Relaxed structures from a DFT study of a free-standing (100) film of 8 cation layers cut from tetragonal (P42/nmc) ZrO2; indexed on a 3.6 × 3.6 × 5.2 Å cell, with 3 × (O replaced by NH) on each face per 37 Å² cell

They can include metastable forms, forms that only their symmetry keeps from distorting, and reference structures, such as a clean host or a free molecule. Many lattices were held, and may come from another functional. Learned potentials proposed many of the starting structures, and made any amorphous part.

A film (6 H, 6 N, 26 O and 16 Zr atoms), relaxed in r2SCAN+rVV10:
54
Lattice="5.2038 0 0 0 7.1895 0 0 0 30.5" pbc="T T F"
H 2.946 1.751 6.999
H 4.321 1.753 7.87
H 4.361 5.455 7.943
N 3.303 1.769 7.956
N 3.59 5.43 8.607
O 1.103 5.41 8.827
O 1.021 1.775 9.042
Zr 2.351 3.61 9.098
Zr 2.245 7.155 9.134
Zr 4.888 5.338 10.388
O 3.644 0.172 10.588
N 3.697 3.417 10.557
O 1.087 3.751 10.825
O 1.038 7.034 10.833
Zr 0.061 1.84 10.897
O 1.551 1.794 12.389
O 4.194 5.425 12.375
Zr 2.663 3.628 12.496
Zr 2.643 7.156 12.596
O 4.107 1.778 12.659
O 1.671 5.396 12.841
O 1.128 3.494 14.294
O 3.761 3.726 14.33
Zr 0.056 5.413 14.302
O 3.724 7.044 14.332
O 1.155 0.106 14.376
Zr 0.031 1.794 14.383
Zr 2.644 3.643 16.045
O 1.541 5.335 15.999
O 4.121 1.698 16.075
O 4.122 5.478 16.225
Zr 2.61 7.182 16.207
O 1.54 1.899 16.266
O 0.951 7.141 17.611
O 3.752 3.499 17.816
Zr 0.038 1.774 17.89
Zr 5.159 5.406 18
O 3.654 0.138 18.103
O 1.121 3.663 18.097
O 1.505 1.602 19.633
Zr 2.624 3.656 19.577
O 1.532 5.625 19.708
N 4.114 5.208 19.901
O 4.126 2.044 19.955
Zr 2.97 7.177 20.095
Zr 0.408 1.813 21.366
O 1.631 3.586 21.416
Zr 0.316 5.436 21.368
O 4.357 0.043 21.589
N 1.631 0.08 21.919
N 4.558 3.611 22.535
H 2.354 0.08 22.636
H 3.538 3.596 22.591
H 4.891 3.609 23.501

A film (6 H, 6 N, 26 O and 16 Zr atoms), relaxed in r2SCAN+rVV10:
54
Lattice="5.2038 0 0 0 7.1895 0 0 0 30.5" pbc="T T F"
H 2.99 5.454 7.011
H 0.263 1.779 7.846
H 4.331 5.486 7.936
N 3.31 5.479 7.981
N 1.047 1.801 8.496
O 3.499 1.807 9.002
O 0.997 5.441 9.012
Zr 2.263 0.047 9.102
Zr 2.228 3.601 9.109
Zr 4.956 1.861 10.429
O 3.723 3.872 10.542
O 3.655 6.928 10.602
O 1.067 0.201 10.781
N 1.129 3.429 10.81
Zr 0.08 5.347 10.906
O 4.155 1.827 12.355
O 1.539 5.461 12.421
Zr 2.581 3.581 12.508
Zr 2.668 0.028 12.551
O 4.109 5.332 12.654
O 1.665 1.749 12.869
O 1.101 3.684 14.224
O 3.716 0.082 14.285
Zr 0.026 1.789 14.287
O 3.735 3.476 14.368
Zr 0 5.417 14.425
O 1.112 7.117 14.455
O 1.477 1.893 16.098
Zr 2.619 3.571 16.054
O 4.084 5.51 16.142
Zr 2.578 0.001 16.194
O 4.112 1.65 16.151
O 1.515 5.27 16.196
O 0.946 7.182 17.613
O 3.743 3.569 17.792
Zr 5.19 1.757 17.897
Zr 5.18 5.396 17.981
O 3.642 0.03 18.105
O 1.094 3.572 18.128
Zr 2.623 3.622 19.577
O 1.544 1.559 19.663
O 1.524 5.585 19.67
O 4.153 2.004 19.899
N 4.122 5.162 19.915
Zr 2.974 7.124 20.091
Zr 0.424 1.76 21.356
O 1.636 3.563 21.413
Zr 0.319 5.385 21.366
O 4.363 0.02 21.578
N 1.632 0.015 21.923
N 4.563 3.559 22.525
H 2.364 0.012 22.631
H 3.543 3.545 22.589
H 4.903 3.546 23.489

A film (6 H, 6 N, 26 O and 16 Zr atoms), relaxed in r2SCAN+rVV10:
54
Lattice="5.2038 0 0 0 7.1895 0 0 0 30.5" pbc="T T F"
H 2.934 5.373 7.012
H 4.338 1.851 7.948
H 4.307 5.368 7.889
N 3.288 5.384 7.971
N 3.569 1.833 8.615
O 1.08 1.85 8.848
Zr 2.332 0.031 9.115
Zr 2.232 3.581 9.142
O 1.003 5.364 9.054
Zr 4.87 1.763 10.401
O 3.636 3.769 10.576
N 3.682 7.033 10.581
O 1.057 0.162 10.807
O 1.045 3.461 10.881
Zr 0.042 5.445 10.922
O 4.184 1.887 12.404
O 1.518 5.447 12.441
Zr 2.665 0.017 12.502
Zr 2.578 3.572 12.605
O 4.095 5.306 12.653
O 1.672 1.754 12.844
O 1.06 3.67 14.248
O 3.677 0.055 14.288
Zr 0.009 1.787 14.276
O 3.685 3.51 14.4
Zr 5.186 5.436 14.441
O 1.061 7.149 14.479
O 4.129 1.665 16.143
O 1.499 1.889 16.139
Zr 2.599 3.592 16.113
Zr 2.578 0.017 16.193
O 1.518 5.304 16.173
O 4.087 5.505 16.173
O 0.954 7.184 17.66
O 3.728 3.563 17.837
Zr 5.199 1.763 17.888
Zr 5.175 5.42 17.997
O 3.635 0.048 18.106
O 1.086 3.6 18.091
Zr 2.574 3.638 19.594
O 1.595 1.648 19.653
O 1.548 5.546 19.671
O 4.195 1.971 19.904
N 4.139 5.222 19.927
Zr 2.946 7.14 20.098
Zr 0.388 1.767 21.356
Zr 0.28 5.412 21.39
O 1.61 3.572 21.45
O 1.529 0.02 21.659
N 4.244 0.04 21.88
H 3.474 0.063 22.546
N 4.528 3.574 22.53
H 3.51 3.558 22.615
H 4.884 3.555 23.488

A film (6 H, 6 N, 26 O and 16 Zr atoms), relaxed in r2SCAN+rVV10:
54
Lattice="5.2038 0 0 0 7.1895 0 0 0 30.5" pbc="T T F"
H 2.958 1.757 7.01
H 4.326 1.76 7.892
H 4.344 5.455 7.937
N 3.307 1.775 7.97
N 3.579 5.433 8.609
O 1.091 5.415 8.844
O 1.017 1.777 9.039
Zr 2.339 3.613 9.103
Zr 2.233 7.165 9.139
Zr 4.877 5.348 10.392
O 3.624 0.161 10.594
N 3.681 3.433 10.568
O 1.067 3.741 10.824
O 1.018 7.053 10.84
Zr 0.051 1.844 10.912
O 1.541 1.804 12.427
O 4.21 5.445 12.405
Zr 2.648 3.608 12.49
O 4.118 1.764 12.646
Zr 2.618 7.17 12.607
O 1.696 5.382 12.816
O 1.049 3.541 14.33
O 3.697 3.655 14.32
Zr 0.026 5.398 14.258
O 1.074 0.048 14.354
Zr 0 1.781 14.434
O 3.652 7.133 14.357
Zr 2.626 3.606 16.052
O 1.549 5.331 16.149
O 4.175 5.464 16.12
O 4.134 1.716 16.174
O 1.574 1.859 16.154
Zr 2.601 7.178 16.228
O 0.93 0.014 17.647
O 3.743 3.631 17.814
Zr 0.009 5.413 17.882
Zr 5.197 1.794 17.998
O 1.114 3.588 18.096
O 3.631 7.108 18.089
Zr 2.637 3.551 19.577
O 1.555 1.599 19.681
O 1.572 5.59 19.664
N 4.146 1.998 19.911
O 4.177 5.172 19.911
Zr 2.996 0.037 20.097
Zr 0.341 1.781 21.37
O 1.655 3.607 21.426
Zr 0.442 5.401 21.358
O 4.383 7.151 21.587
N 1.656 7.151 21.914
N 4.578 3.604 22.526
H 3.558 3.617 22.59
H 2.381 7.155 22.629
H 4.919 3.617 23.49

A film (6 H, 6 N, 26 O and 16 Zr atoms), relaxed in r2SCAN+rVV10:
54
Lattice="5.2038 0 0 0 7.1895 0 0 0 30.5" pbc="T T F"
H 2.911 1.758 7.019
H 4.283 1.761 7.894
H 4.304 5.455 7.944
N 3.265 1.776 7.977
N 3.541 5.433 8.618
O 1.053 5.415 8.851
O 0.977 1.777 9.046
Zr 2.299 3.613 9.113
Zr 2.195 7.165 9.148
Zr 4.841 5.348 10.399
O 3.587 0.164 10.601
N 3.644 3.432 10.577
O 1.029 3.74 10.831
O 0.981 7.054 10.849
Zr 0.012 1.843 10.918
O 1.505 1.806 12.437
O 4.178 5.448 12.411
Zr 2.617 3.606 12.502
Zr 2.589 7.169 12.621
O 4.083 1.761 12.657
O 1.665 5.38 12.817
O 1.054 0.048 14.349
O 1.032 3.543 14.345
O 3.675 3.661 14.325
Zr 0.004 5.4 14.26
Zr 5.191 1.785 14.431
O 3.635 7.125 14.368
Zr 2.614 3.605 16.069
O 4.169 5.454 16.132
O 4.129 1.73 16.175
O 1.568 1.847 16.155
O 1.546 5.342 16.151
Zr 2.596 7.18 16.24
O 0.935 0.01 17.683
O 3.721 3.628 17.843
Zr 0.011 5.41 17.879
Zr 5.187 1.784 17.998
O 1.095 3.584 18.063
O 3.625 7.131 18.088
Zr 2.588 3.547 19.582
O 1.57 1.65 19.669
O 1.618 5.526 19.651
N 4.159 1.958 19.923
O 4.216 5.227 19.898
Zr 2.962 0.043 20.101
Zr 0.3 1.777 21.387
Zr 0.404 5.415 21.352
O 1.623 3.613 21.454
O 1.546 7.165 21.649
N 4.261 7.147 21.882
N 4.538 3.614 22.523
H 3.52 3.629 22.605
H 3.499 7.125 22.556
H 4.891 3.632 23.481

A film (6 H, 6 N, 26 O and 16 Zr atoms), relaxed in r2SCAN+rVV10:
54
Lattice="5.2038 0 0 0 7.1895 0 0 0 30.7" pbc="T T F"
H 3.131 1.679 6.995
N 3.494 1.702 7.949
H 4.511 1.719 7.857
H 4.606 5.288 7.99
N 3.816 5.311 8.633
O 1.324 5.23 8.811
O 1.244 1.758 9.111
Zr 2.499 3.525 9.136
Zr 2.583 7.064 9.147
Zr 5.123 5.332 10.404
O 3.979 3.262 10.47
N 3.947 0.091 10.634
O 1.317 6.883 10.803
Zr 0.261 1.67 10.923
O 1.393 3.735 10.929
O 1.781 1.641 12.306
O 4.298 5.103 12.327
Zr 2.903 7.121 12.529
Zr 2.799 3.535 12.617
O 4.292 1.947 12.734
O 1.83 5.428 12.98
O 1.416 3.305 14.218
Zr 0.231 5.372 14.245
O 4.165 6.997 14.165
O 1.445 0.204 14.597
Zr 0.021 1.72 14.592
O 3.991 3.782 14.577
O 3.805 1.616 16.099
Zr 2.578 3.67 16.094
O 1.144 5.175 16.091
Zr 2.372 0.017 16.437
O 1.178 2.09 16.47
O 3.626 5.58 16.54
O 0.765 7.149 17.689
O 3.53 3.437 17.947
Zr 5.009 1.853 18.068
Zr 4.905 5.449 18.166
O 3.503 0.314 18.357
O 0.837 3.746 18.407
O 1.149 1.6 19.792
Zr 2.38 3.73 19.77
O 1.249 5.753 19.894
N 3.834 5.281 20.041
Zr 2.696 0.078 20.283
O 3.773 2.158 20.255
Zr 0.043 5.524 21.533
Zr 0.119 1.892 21.567
O 1.356 3.654 21.563
O 4.083 0.092 21.777
N 1.356 0.171 22.123
N 4.317 3.708 22.747
H 2.069 0.168 22.85
H 3.298 3.688 22.824
H 4.669 3.737 23.705
